Relaxed structures from a DFT study of interstitial H near the interface of pseudomorphic Ge on Si(001)

They can include metastable forms and reference structures, such as a clean host or a free molecule. Learned potentials proposed many of the starting structures, and made any amorphous part.

A periodic cell (Ge120HSi120, charge +1), relaxed in r2SCAN:
241
Lattice="12.174 0 0 0 12.174 0 0 0 33.8162" pbc="T T T"
Ge 7.915 0.612 0.706
Ge 11.568 1.83 0.706
Ge 3.046 3.047 0.706
Ge 6.697 4.264 0.706
Ge 10.348 5.482 0.706
Ge 1.824 6.7 0.706
Ge 5.476 7.917 0.706
Ge 9.128 9.133 0.706
Ge 0.608 10.352 0.706
Ge 4.261 11.569 0.706
Ge 0 0.004 2.166
Ge 3.653 1.221 2.166
Ge 7.306 2.438 2.166
Ge 10.958 3.656 2.165
Ge 2.434 4.873 2.164
Ge 6.085 6.09 2.164
Ge 9.736 7.307 2.165
Ge 1.213 8.525 2.166
Ge 4.866 9.741 2.167
Ge 8.519 10.959 2.166
Ge 1.827 0.612 3.626
Ge 5.48 1.829 3.626
Ge 9.132 3.047 3.624
Ge 0.609 4.264 3.626
Ge 4.258 5.482 3.624
Ge 7.909 6.698 3.626
Ge 11.56 7.916 3.625
Ge 3.039 9.133 3.626
Ge 6.692 10.351 3.625
Ge 10.347 11.567 3.623
Ge 6.084 0.003 5.082
Ge 9.74 1.219 5.077
Ge 1.218 2.438 5.08
Ge 4.868 3.656 5.078
Ge 8.519 4.872 5.079
Ge 12.169 6.089 5.079
Ge 3.646 7.305 5.081
Ge 7.297 8.524 5.08
Ge 10.951 9.741 5.081
Ge 2.432 10.958 5.083
Ge 7.913 0.613 6.544
Ge 11.564 1.826 6.545
Ge 3.043 3.047 6.548
Ge 6.69 4.266 6.545
Ge 10.344 5.48 6.546
Ge 1.82 6.697 6.547
Ge 5.472 7.916 6.547
Ge 9.124 9.133 6.544
Ge 0.604 10.348 6.547
Ge 4.258 11.567 6.548
Ge 12.173 0.002 8.002
Ge 3.65 1.22 8.002
Ge 7.299 2.439 7.996
Ge 10.953 3.651 7.997
Ge 2.43 4.872 8.001
Ge 6.08 6.09 8
Ge 9.729 7.305 7.999
Ge 1.208 8.521 8.003
Ge 4.863 9.74 8.004
Ge 8.517 10.959 7.998
Ge 1.823 0.612 9.475
Ge 5.475 1.829 9.472
Ge 9.12 3.049 9.467
Ge 0.601 4.258 9.468
Ge 4.254 5.485 9.471
Ge 7.909 6.694 9.47
Ge 11.556 7.912 9.469
Ge 3.037 9.132 9.471
Ge 6.693 10.35 9.47
Ge 10.342 11.565 9.47
Ge 6.081 0.001 10.924
Ge 9.729 1.222 10.916
Ge 1.213 2.438 10.927
Ge 4.865 3.659 10.92
Ge 8.509 4.867 10.928
Ge 12.16 6.081 10.919
Ge 3.643 7.306 10.928
Ge 7.304 8.521 10.919
Ge 10.944 9.738 10.925
Ge 2.432 10.959 10.927
Ge 7.904 0.61 12.403
Ge 11.547 1.831 12.392
Ge 3.04 3.056 12.395
Ge 6.684 4.255 12.403
Ge 10.338 5.476 12.396
Ge 1.812 6.689 12.387
Ge 5.482 7.909 12.387
Ge 9.12 9.134 12.403
Ge 0.601 10.348 12.394
Ge 4.258 11.567 12.404
Ge 12.151 0.003 13.837
Ge 3.664 1.238 13.841
Ge 9.734 7.303 13.849
Ge 1.203 8.513 13.837
Ge 4.893 9.735 13.841
Ge 7.288 2.427 13.861
Ge 10.946 3.652 13.854
Ge 2.426 4.875 13.855
Ge 6.081 6.087 13.851
Ge 8.505 10.962 13.859
Ge 1.816 0.63 15.28
Ge 9.114 3.043 15.325
Ge 0.601 4.257 15.323
Ge 4.256 5.486 15.32
Ge 7.91 6.699 15.315
Ge 11.557 7.917 15.319
Ge 3.051 9.114 15.276
Ge 10.333 11.562 15.327
Ge 5.477 1.783 15.359
Ge 6.671 10.387 15.358
Ge 2.395 10.945 16.675
Ge 9.702 1.209 16.781
Ge 1.208 2.428 16.779
Ge 4.868 3.653 16.765
Ge 8.514 4.874 16.782
Ge 12.17 6.09 16.777
Ge 3.648 7.314 16.78
Ge 7.3 8.526 16.767
Ge 10.95 9.738 16.785
Ge 5.933 12.124 16.876
Si 7.853 0.586 18.18
Si 11.543 1.824 18.185
Si 3.042 3.071 18.18
Si 6.691 4.252 18.187
Si 10.346 5.482 18.185
Si 1.82 6.708 18.185
Si 5.495 7.897 18.18
Si 9.12 9.129 18.182
Si 0.62 10.359 18.16
Si 3.931 11.458 18.44
H 2.665 11.037 19.307
Si 0.023 0.01 19.528
Si 7.316 2.431 19.537
Si 10.961 3.659 19.538
Si 2.434 4.887 19.539
Si 6.093 6.078 19.54
Si 9.745 7.311 19.538
Si 1.236 8.542 19.529
Si 8.536 10.963 19.535
Si 3.66 1.306 19.584
Si 4.928 9.678 19.584
Si 1.833 0.643 20.91
Si 5.502 1.854 20.917
Si 9.138 3.048 20.898
Si 0.612 4.268 20.902
Si 4.264 5.483 20.905
Si 7.92 6.698 20.901
Si 11.58 7.925 20.89
Si 3.066 9.116 20.911
Si 6.734 10.343 20.916
Si 10.366 11.575 20.888
Si 2.45 10.966 22.242
Si 6.091 0.002 22.257
Si 9.746 1.221 22.255
Si 1.205 2.447 22.276
Si 4.876 3.666 22.273
Si 8.525 4.872 22.26
Si 0.004 6.097 22.255
Si 3.647 7.296 22.277
Si 7.32 8.518 22.272
Si 10.966 9.747 22.252
Si 7.918 0.613 23.613
Si 11.559 1.838 23.629
Si 3.042 3.051 23.622
Si 6.702 4.273 23.627
Si 10.353 5.485 23.616
Si 1.825 6.689 23.629
Si 5.482 7.913 23.621
Si 9.146 9.133 23.622
Si 0.622 10.356 23.607
Si 4.263 11.569 23.616
Si 0.005 0.004 24.971
Si 3.656 1.223 24.974
Si 7.309 2.439 24.975
Si 10.953 3.661 24.983
Si 2.436 4.869 24.988
Si 6.095 6.096 24.986
Si 9.749 7.308 24.98
Si 1.222 8.528 24.972
Si 4.875 9.744 24.974
Si 8.528 10.962 24.973
Si 1.829 0.613 26.332
Si 5.481 1.832 26.332
Si 9.129 3.051 26.339
Si 0.609 4.262 26.341
Si 4.265 5.484 26.338
Si 7.921 6.704 26.339
Si 11.574 7.919 26.336
Si 3.048 9.135 26.331
Si 6.701 10.353 26.332
Si 10.353 11.57 26.332
Si 6.09 0.005 27.69
Si 9.743 1.222 27.691
Si 1.219 2.436 27.695
Si 4.873 3.657 27.693
Si 8.523 4.876 27.697
Si 0.004 6.092 27.695
Si 3.655 7.311 27.693
Si 7.309 8.53 27.694
Si 10.959 9.744 27.692
Si 2.438 10.961 27.69
Si 7.916 0.613 29.048
Si 3.046 3.047 29.05
Si 0.611 10.353 29.049
Si 4.263 11.57 29.048
Si 11.567 1.829 29.052
Si 6.697 4.266 29.053
Si 10.351 5.484 29.052
Si 1.83 6.701 29.052
Si 5.481 7.919 29.05
Si 9.133 9.137 29.052
Si 0.001 0.003 30.409
Si 3.655 1.221 30.407
Si 7.307 2.439 30.408
Si 10.959 3.656 30.409
Si 2.437 4.873 30.408
Si 6.087 6.093 30.409
Si 9.74 7.309 30.409
Si 1.218 8.527 30.408
Si 4.871 9.745 30.408
Si 8.523 10.962 30.409
Si 1.828 0.613 31.767
Si 5.481 1.83 31.767
Si 9.133 3.047 31.767
Si 0.611 4.265 31.767
Si 4.262 5.483 31.768
Si 7.913 6.7 31.767
Si 11.565 7.918 31.767
Si 3.044 9.135 31.767
Si 6.696 10.353 31.767
Si 10.349 11.569 31.768
Si 6.088 0.004 33.121
Si 9.741 1.221 33.121
Si 1.22 2.439 33.12
Si 4.872 3.656 33.12
Si 8.523 4.873 33.119
Si 0 6.091 33.119
Si 3.651 7.308 33.12
Si 7.303 8.525 33.12
Si 10.955 9.743 33.121
Si 2.435 10.96 33.12

A periodic cell (Ge120HSi120, charge +1), relaxed in r2SCAN:
241
Lattice="12.174 0 0 0 12.174 0 0 0 33.8162" pbc="T T T"
Ge 7.913 0.611 0.719
Ge 11.565 1.828 0.718
Ge 3.043 3.045 0.718
Ge 6.695 4.263 0.719
Ge 10.347 5.481 0.719
Ge 1.825 6.698 0.719
Ge 5.478 7.915 0.719
Ge 9.13 9.133 0.719
Ge 0.608 10.35 0.719
Ge 4.261 11.568 0.719
Ge 0 0.002 2.179
Ge 3.652 1.219 2.18
Ge 7.304 2.436 2.179
Ge 10.957 3.654 2.179
Ge 2.435 4.871 2.179
Ge 6.087 6.089 2.18
Ge 9.739 7.306 2.18
Ge 1.217 8.524 2.18
Ge 4.869 9.741 2.179
Ge 8.521 10.958 2.18
Ge 1.826 0.608 3.634
Ge 5.479 1.826 3.634
Ge 9.131 3.043 3.633
Ge 0.61 4.26 3.633
Ge 4.261 5.478 3.634
Ge 7.914 6.695 3.634
Ge 11.566 7.913 3.634
Ge 3.044 9.13 3.634
Ge 6.696 10.347 3.633
Ge 10.348 11.565 3.634
Ge 9.739 1.216 5.09
Ge 1.218 2.433 5.091
Ge 4.87 3.652 5.091
Ge 8.523 4.868 5.09
Ge 0.002 6.086 5.09
Ge 3.653 7.304 5.091
Ge 7.305 8.521 5.091
Ge 10.957 9.738 5.092
Ge 2.435 10.956 5.092
Ge 6.087 12.172 5.09
Ge 7.914 0.605 6.545
Ge 11.566 1.822 6.546
Ge 3.045 3.04 6.547
Ge 6.697 4.258 6.546
Ge 10.351 5.474 6.545
Ge 1.828 6.693 6.548
Ge 5.48 7.91 6.547
Ge 9.131 9.128 6.548
Ge 0.61 10.345 6.548
Ge 4.261 11.563 6.548
Ge 3.654 1.215 8.006
Ge 7.303 2.43 8.002
Ge 10.958 3.648 8.004
Ge 2.437 4.866 8.004
Ge 6.089 6.084 8.005
Ge 9.743 7.3 8.002
Ge 1.219 8.519 8.006
Ge 4.871 9.736 8.005
Ge 8.522 10.954 8.005
Ge 0.001 12.171 8.005
Ge 1.827 0.605 9.461
Ge 5.48 1.823 9.463
Ge 9.13 3.034 9.456
Ge 0.611 4.255 9.459
Ge 4.264 5.471 9.461
Ge 7.919 6.689 9.458
Ge 11.567 7.907 9.461
Ge 3.046 9.125 9.461
Ge 6.696 10.345 9.462
Ge 10.349 11.56 9.461
Ge 9.739 1.211 10.919
Ge 1.22 2.431 10.919
Ge 4.872 3.648 10.923
Ge 8.519 4.857 10.913
Ge 0.001 6.079 10.917
Ge 3.657 7.298 10.917
Ge 7.313 8.517 10.912
Ge 10.956 9.733 10.919
Ge 2.44 10.953 10.918
Ge 6.089 12.171 10.922
Ge 7.915 0.605 12.38
Ge 11.565 1.824 12.373
Ge 3.044 3.039 12.378
Ge 6.699 4.255 12.38
Ge 10.347 5.458 12.365
Ge 1.83 6.683 12.371
Ge 5.492 7.898 12.365
Ge 9.132 9.128 12.379
Ge 0.612 10.339 12.37
Ge 4.262 11.563 12.379
Ge 3.656 1.216 13.84
Ge 7.305 2.429 13.84
Ge 10.956 3.642 13.838
Ge 2.438 4.863 13.839
Ge 6.091 6.081 13.838
Ge 9.723 7.279 13.815
Ge 1.222 8.512 13.824
Ge 4.898 9.729 13.815
Ge 8.521 10.954 13.841
Ge 0.003 12.167 13.824
Ge 1.817 0.608 15.285
Ge 5.479 1.823 15.299
Ge 9.13 3.041 15.297
Ge 0.61 4.246 15.292
Ge 4.267 5.465 15.293
Ge 7.913 6.69 15.298
Ge 11.564 7.86 15.253
Ge 3.078 9.088 15.255
Ge 6.699 10.345 15.301
Ge 10.356 11.574 15.287
Ge 10.906 9.687 16.695
Ge 2.509 10.944 16.695
Ge 9.727 1.211 16.766
Ge 1.232 2.43 16.767
Ge 4.877 3.648 16.763
Ge 8.519 4.866 16.764
Ge 0 6.069 16.76
Ge 3.667 7.29 16.76
Ge 7.306 8.52 16.763
Ge 6.085 12.173 16.764
Si 0.718 10.023 17.92
Si 7.902 0.621 18.174
Si 11.535 1.915 18.151
Si 3.053 3.041 18.169
Si 6.695 4.265 18.172
Si 10.336 5.506 18.166
Si 1.842 6.654 18.155
Si 5.484 7.909 18.171
Si 9.125 9.135 18.179
Si 4.269 11.558 18.181
H 0.286 11.287 18.791
Si 3.658 1.221 19.523
Si 7.299 2.445 19.533
Si 10.937 3.706 19.547
Si 2.443 4.853 19.537
Si 6.087 6.088 19.531
Si 9.729 7.316 19.533
Si 4.879 9.734 19.529
Si 8.512 10.971 19.521
Si 1.243 8.449 19.556
Si 12.071 0.308 19.756
Si 5.477 1.832 20.897
Si 9.117 3.061 20.9
Si 0.608 4.28 20.899
Si 4.263 5.484 20.896
Si 7.907 6.703 20.897
Si 11.551 7.919 20.896
Si 3.057 9.139 20.896
Si 6.697 10.353 20.897
Si 1.872 0.653 20.953
Si 10.284 11.577 20.954
Si 6.084 0.006 22.257
Si 9.713 1.254 22.292
Si 1.216 2.477 22.293
Si 4.868 3.66 22.259
Si 8.516 4.883 22.264
Si -0.001 6.101 22.265
Si 3.652 7.309 22.261
Si 7.303 8.528 22.258
Si 10.963 9.743 22.27
Si 2.429 10.953 22.268
Si 7.892 0.621 23.638
Si 11.56 1.84 23.635
Si 3.052 3.066 23.638
Si 6.691 4.271 23.622
Si 10.345 5.488 23.621
Si 1.826 6.709 23.623
Si 5.477 7.922 23.62
Si 9.127 9.137 23.621
Si 0.606 10.357 23.632
Si 4.26 11.572 23.621
Si 12.171 0.011 24.988
Si 3.649 1.225 24.983
Si 7.294 2.45 24.991
Si 10.952 3.667 24.989
Si 2.434 4.889 24.992
Si 6.083 6.097 24.982
Si 9.738 7.313 24.983
Si 1.217 8.529 24.987
Si 4.868 9.746 24.982
Si 8.52 10.964 24.983
Si 1.825 0.618 26.344
Si 5.471 1.835 26.347
Si 9.126 3.053 26.345
Si 0.607 4.272 26.346
Si 4.261 5.492 26.348
Si 7.91 6.704 26.341
Si 11.563 7.921 26.343
Si 3.043 9.14 26.344
Si 6.693 10.354 26.342
Si 10.344 11.573 26.344
Si 6.085 0.007 27.702
Si 9.736 1.226 27.702
Si 1.216 2.443 27.703
Si 4.865 3.662 27.705
Si 8.518 4.879 27.703
Si 12.172 6.096 27.705
Si 3.651 7.315 27.706
Si 7.302 8.529 27.701
Si 10.955 9.746 27.702
Si 2.433 10.965 27.703
Si 7.911 0.615 29.061
Si 11.563 1.832 29.06
Si 3.04 3.051 29.063
Si 6.693 4.267 29.061
Si 10.345 5.485 29.061
Si 1.825 6.703 29.062
Si 5.478 7.921 29.063
Si 9.129 9.136 29.06
Si 0.607 10.354 29.061
Si 4.26 11.571 29.061
Si 12.173 0.006 30.419
Si 3.651 1.223 30.42
Si 7.303 2.441 30.42
Si 10.955 3.658 30.42
Si 2.432 4.876 30.421
Si 6.085 6.093 30.421
Si 9.737 7.311 30.42
Si 1.216 8.528 30.421
Si 4.869 9.746 30.421
Si 8.52 10.962 30.419
Si 1.825 0.613 31.779
Si 5.477 1.831 31.779
Si 9.129 3.048 31.779
Si 0.607 4.266 31.78
Si 4.259 5.483 31.78
Si 7.912 6.7 31.78
Si 11.564 7.918 31.78
Si 3.043 9.135 31.78
Si 6.695 10.353 31.78
Si 10.347 11.569 31.779
Si 6.086 0.004 33.134
Si 9.738 1.221 33.133
Si 1.216 2.439 33.133
Si 4.869 3.656 33.133
Si 8.521 4.873 33.133
Si 12.172 6.091 33.134
Si 3.651 7.308 33.134
Si 7.303 8.526 33.134
Si 10.956 9.743 33.133
Si 2.434 10.961 33.133

A periodic cell (Ge120HSi120, charge -1), relaxed in r2SCAN:
241
Lattice="12.174 0 0 0 12.174 0 0 0 33.8162" pbc="T T T"
Ge 7.912 0.612 0.716
Ge 11.564 1.83 0.715
Ge 3.042 3.047 0.716
Ge 6.694 4.264 0.716
Ge 10.347 5.482 0.716
Ge 1.825 6.7 0.716
Ge 5.477 7.917 0.716
Ge 9.13 9.134 0.716
Ge 0.608 10.352 0.715
Ge 4.259 11.569 0.715
Ge -0.001 0.004 2.179
Ge 3.651 1.221 2.179
Ge 7.303 2.438 2.18
Ge 10.955 3.656 2.179
Ge 2.433 4.873 2.18
Ge 6.086 6.09 2.179
Ge 9.738 7.308 2.18
Ge 1.216 8.525 2.179
Ge 4.868 9.743 2.179
Ge 8.521 10.96 2.18
Ge 1.825 0.611 3.636
Ge 5.477 1.828 3.636
Ge 9.13 3.046 3.637
Ge 0.608 4.264 3.636
Ge 4.26 5.481 3.637
Ge 7.912 6.698 3.636
Ge 11.565 7.916 3.636
Ge 3.043 9.133 3.636
Ge 6.695 10.35 3.636
Ge 10.347 11.568 3.636
Ge 6.086 0.002 5.097
Ge 9.738 1.22 5.096
Ge 1.216 2.437 5.096
Ge 4.869 3.654 5.096
Ge 8.521 4.872 5.097
Ge 0 6.09 5.096
Ge 3.652 7.307 5.097
Ge 7.303 8.524 5.096
Ge 10.956 9.742 5.096
Ge 2.434 10.959 5.097
Ge 7.912 0.61 6.555
Ge 11.565 1.827 6.555
Ge 3.043 3.045 6.555
Ge 6.695 4.263 6.555
Ge 10.348 5.48 6.555
Ge 1.826 6.697 6.555
Ge 5.478 7.915 6.556
Ge 9.13 9.132 6.554
Ge 0.608 10.349 6.556
Ge 4.26 11.566 6.556
Ge 0 0.001 8.016
Ge 3.651 1.218 8.015
Ge 7.303 2.436 8.015
Ge 10.956 3.653 8.015
Ge 2.436 4.871 8.015
Ge 6.087 6.089 8.015
Ge 9.741 7.306 8.015
Ge 1.218 8.523 8.016
Ge 4.869 9.74 8.017
Ge 8.52 10.957 8.015
Ge 1.826 0.608 9.476
Ge 5.477 1.827 9.473
Ge 9.13 3.044 9.474
Ge 0.61 4.259 9.472
Ge 4.261 5.48 9.475
Ge 7.915 6.697 9.472
Ge 11.566 7.913 9.475
Ge 3.043 9.131 9.476
Ge 6.695 10.349 9.475
Ge 10.347 11.564 9.473
Ge 6.084 0.001 10.934
Ge 9.737 1.215 10.931
Ge 1.218 2.435 10.935
Ge 4.87 3.653 10.934
Ge 8.523 4.871 10.933
Ge 0.003 6.085 10.932
Ge 3.652 7.305 10.937
Ge 7.306 8.521 10.934
Ge 10.957 9.74 10.935
Ge 2.434 10.956 10.938
Ge 7.911 0.609 12.391
Ge 11.564 1.82 12.389
Ge 3.045 3.043 12.394
Ge 6.697 4.263 12.391
Ge 10.352 5.475 12.39
Ge 1.825 6.693 12.395
Ge 5.48 7.914 12.394
Ge 9.131 9.13 12.393
Ge 0.608 10.346 12.397
Ge 4.261 11.565 12.397
Ge 7.306 2.438 13.85
Ge 10.955 3.645 13.849
Ge 9.747 7.302 13.848
Ge 12.172 0 13.856
Ge 3.654 1.219 13.856
Ge 2.436 4.868 13.856
Ge 6.085 6.086 13.854
Ge 1.215 8.517 13.855
Ge 4.874 9.738 13.855
Ge 8.517 10.957 13.851
Ge 1.829 0.6 15.311
Ge 5.485 1.826 15.307
Ge 9.131 3.042 15.311
Ge 0.607 4.247 15.305
Ge 4.26 5.482 15.317
Ge 7.92 6.693 15.301
Ge 11.561 7.92 15.315
Ge 3.044 9.129 15.305
Ge 6.695 10.357 15.315
Ge 10.342 11.561 15.307
Ge 6.067 0.003 16.78
Ge 9.742 1.215 16.773
Ge 1.222 2.428 16.779
Ge 4.868 3.649 16.773
Ge 8.518 4.869 16.774
Ge 12.168 6.076 16.759
Ge 3.649 7.308 16.782
Ge 7.314 8.518 16.761
Ge 10.974 9.755 16.781
Ge 2.44 10.948 16.774
Si 7.911 0.604 18.17
Si 11.566 1.821 18.183
Si 3.05 3.034 18.187
Si 6.694 4.254 18.18
Si 10.346 5.479 18.176
Si 1.815 6.666 18.17
Si 5.502 7.895 18.168
Si 9.136 9.133 18.168
Si 0.633 10.343 18.198
Si 4.25 11.546 18.198
Si 0.014 -0.001 19.54
Si 3.655 1.207 19.541
Si 7.307 2.428 19.532
Si 10.959 3.654 19.532
Si 2.441 4.862 19.538
Si 6.075 6.074 19.538
Si 9.724 7.304 19.53
Si 1.167 8.472 19.507
Si 4.94 9.727 19.508
Si 8.535 10.96 19.529
H 2.52 10.695 19.695
Si 2.961 9.377 20.701
Si 1.831 0.612 20.904
Si 5.476 1.836 20.894
Si 9.131 3.046 20.892
Si 0.605 4.274 20.896
Si 4.241 5.52 20.912
Si 7.9 6.697 20.89
Si 11.544 7.898 20.896
Si 6.723 10.343 20.895
Si 10.355 11.575 20.889
Si 6.083 0 22.248
Si 1.215 2.448 22.248
Si 4.861 3.673 22.243
Si 3.61 7.427 22.165
Si 10.96 9.744 22.25
Si 9.739 1.221 22.254
Si 8.52 4.874 22.252
Si 0.002 6.094 22.263
Si 7.301 8.519 22.263
Si 2.423 10.995 22.305
Si 7.908 0.613 23.609
Si 11.566 1.835 23.612
Si 3.04 3.059 23.61
Si 6.688 4.272 23.609
Si 10.348 5.48 23.614
Si 1.856 6.719 23.582
Si 5.441 7.914 23.581
Si 9.133 9.132 23.611
Si 0.602 10.351 23.632
Si 4.265 11.575 23.633
Si 12.164 0.008 24.977
Si 3.655 1.235 24.974
Si 7.3 2.443 24.968
Si 10.953 3.655 24.976
Si 2.432 4.892 24.958
Si 6.079 6.108 24.958
Si 9.74 7.307 24.974
Si 1.217 8.515 24.969
Si 4.874 9.735 24.968
Si 8.52 10.96 24.97
Si 1.825 0.617 26.328
Si 5.477 1.839 26.334
Si 9.125 3.049 26.332
Si 0.612 4.269 26.325
Si 4.259 5.489 26.323
Si 7.907 6.702 26.326
Si 11.567 7.914 26.332
Si 3.042 9.136 26.326
Si 6.694 10.35 26.33
Si 10.34 11.574 26.335
Si 6.085 0.006 27.688
Si 9.732 1.224 27.695
Si 1.215 2.443 27.688
Si 4.868 3.666 27.691
Si 8.518 4.878 27.69
Si 12.173 6.089 27.693
Si 3.651 7.312 27.689
Si 7.305 8.526 27.691
Si 10.955 9.743 27.689
Si 2.433 10.962 27.687
Si 11.563 1.832 29.05
Si 3.042 3.051 29.049
Si 1.826 6.7 29.05
Si 0.608 10.354 29.049
Si 4.259 11.571 29.049
Si 7.907 0.614 29.053
Si 6.693 4.27 29.052
Si 10.345 5.482 29.051
Si 5.477 7.919 29.05
Si 9.131 9.135 29.051
Si 12.172 0.005 30.41
Si 3.651 1.224 30.409
Si 7.3 2.442 30.412
Si 10.954 3.657 30.412
Si 2.433 4.875 30.412
Si 6.086 6.095 30.413
Si 9.739 7.309 30.412
Si 1.216 8.527 30.41
Si 4.868 9.745 30.41
Si 8.52 10.961 30.412
Si 1.825 0.614 31.771
Si 5.475 1.831 31.773
Si 9.128 3.048 31.773
Si 0.607 4.266 31.772
Si 4.259 5.483 31.773
Si 7.912 6.701 31.774
Si 11.565 7.918 31.772
Si 3.042 9.136 31.771
Si 6.694 10.353 31.773
Si 10.346 11.57 31.772
Si 6.085 0.005 33.128
Si 9.737 1.221 33.129
Si 1.216 2.439 33.128
Si 4.867 3.657 33.129
Si 8.52 4.874 33.129
Si -0.001 6.091 33.129
Si 3.651 7.309 33.128
Si 7.303 8.527 33.129
Si 10.955 9.743 33.128
Si 2.433 10.961 33.127
